Relaxed structures: GaAs0.3125Sb0.6875/In0.1875Al0.75Ga0.0625As on In0.232Ga0.768As(001)

Each layer is strained to the substrate's lattice, and an alloy is one quasirandom cell.

Bulk In0.1875Al0.75Ga0.0625As, strained in its (001) plane (12 Al, 16 As, 1 Ga and 3 In atoms), relaxed in r2SCAN+rVV10:
32
Lattice="8.1346 0 0 0 8.1346 0 0 0 11.4546" pbc="T T T"
Ga 0.017 4.086 0.736
Al 4.056 4.081 0.735
In 0.012 8.114 0.742
Al 4.052 8.115 0.747
As 6.089 4.067 2.127
As 6.004 0 2.234
As 2.05 4.081 2.151
As 2.13 8.128 2.257
Al 2.063 2.066 3.583
Al 6.072 2.063 3.579
Al 2.06 6.074 3.579
Al 6.069 6.072 3.575
As 0 2.13 4.925
As 0.007 6.005 4.901
As 4.067 2.044 5.033
As 4.054 6.089 5.01
Al 0.019 4.082 6.412
Al 4.053 4.08 6.419
In 0.02 8.122 6.419
Al 4.048 8.119 6.425
As 6.095 4.166 7.763
As 2.047 4.068 7.851
As 6.004 8.036 7.876
As 2.13 0.002 7.963
Al 2.067 2.068 9.309
In 6.067 2.068 9.307
Al 2.064 6.069 9.308
Al 6.07 6.065 9.307
As 0.095 2.127 10.739
As 8.134 6.006 10.654
As 3.967 2.038 10.849
As 4.067 6.088 10.762

A superlattice of the two layers (18 Al, 33 As, 26 Ga, 4 In and 15 Sb atoms), relaxed in r2SCAN:
96
Lattice="8.1346 0 0 0 8.1346 0 0 0 35.6609" pbc="T T T"
Ga 8.131 4.091 0.693
Ga 4.069 4.06 0.78
Ga 0.063 8.108 0.819
Ga 3.993 0.003 0.856
Sb 2.001 4.08 2.324
Sb 6.133 4.087 2.343
As 2.009 8.107 2.329
Sb 6.115 8.119 2.398
Ga 1.947 1.94 3.796
Ga 6.214 2.062 3.937
Ga 2.023 6.175 3.884
Ga 6.103 6.077 4.015
As 0.055 2.039 5.364
Sb 4.037 2.039 5.355
As 0.036 6.099 5.368
As 4.025 6.087 5.366
Ga 0.015 0.001 6.746
Ga 0.092 4.073 6.82
Ga 4.064 8.039 6.82
Ga 3.964 4.151 6.896
As 2.012 4.086 8.375
Sb 6.111 4.082 8.404
Sb 2.019 8.126 8.385
Sb 6.124 8.12 8.373
Ga 2.028 2.137 9.874
Ga 2.017 6.007 9.89
Ga 6.1 2.009 9.993
Ga 6.117 6.127 10.013
Sb 0.037 2.029 11.565
Sb 4.023 2.018 11.551
Sb 0.043 6.105 11.559
Sb 4.026 6.116 11.551
Ga 4.073 4.066 13.122
Ga 8.126 4.084 13.142
Ga 3.942 0 13.227
Ga 0.121 8.114 13.203
Sb 2.04 4.082 14.713
Sb 6.092 4.091 14.73
Sb 6.117 8.117 14.71
As 2.013 8.111 14.767
Ga 1.968 1.962 16.213
Ga 6.186 2.036 16.286
Ga 2.048 6.161 16.301
Ga 6.079 6.106 16.376
As 0.025 2.104 17.705
As 0.013 6.037 17.711
Sb 4.058 2.002 17.773
As 4.047 6.137 17.797
Ga 0.021 4.074 19.196
In 8.13 0.003 19.254
Al 4.055 4.161 19.251
Al 4.069 8.046 19.344
As 6.102 4.082 20.638
As 2.038 4.078 20.657
As 2.106 8.129 20.797
As 6.027 8.12 20.808
Al 2.064 2.071 22.118
Al 6.07 2.076 22.114
Al 2.042 6.067 22.114
Al 6.091 6.058 22.137
As 0.001 2.137 23.47
As 0.016 5.998 23.476
As 4.048 6.084 23.546
As 4.067 2.048 23.577
Al 0.022 4.075 24.979
Al 4.051 4.082 24.972
In 0.022 8.129 24.981
Al 4.047 8.117 24.975
As 6.091 4.164 26.325
As 2.051 4.065 26.418
As 5.999 8.037 26.44
As 2.136 0.004 26.532
Al 2.072 2.072 27.888
In 6.062 2.071 27.882
Al 2.067 6.065 27.881
Al 6.066 6.061 27.876
As 8.132 6.001 29.226
As 0.095 2.132 29.319
As 4.068 6.074 29.348
As 3.968 2.053 29.44
Ga 0.013 4.089 30.785
Al 4.058 4.082 30.816
In 0.017 8.11 30.771
Al 4.05 8.115 30.77
As 6 0 32.25
As 2.033 4.085 32.227
As 6.105 4.067 32.221
As 2.137 8.119 32.287
Al 2.044 2.043 33.63
Al 6.088 2.024 33.644
Al 6.077 6.11 33.636
Al 2.057 6.092 33.65
As 0.008 2.002 35.025
As 0.003 6.133 34.991
As 4.055 2.026 35.059
As 4.064 6.104 35.074
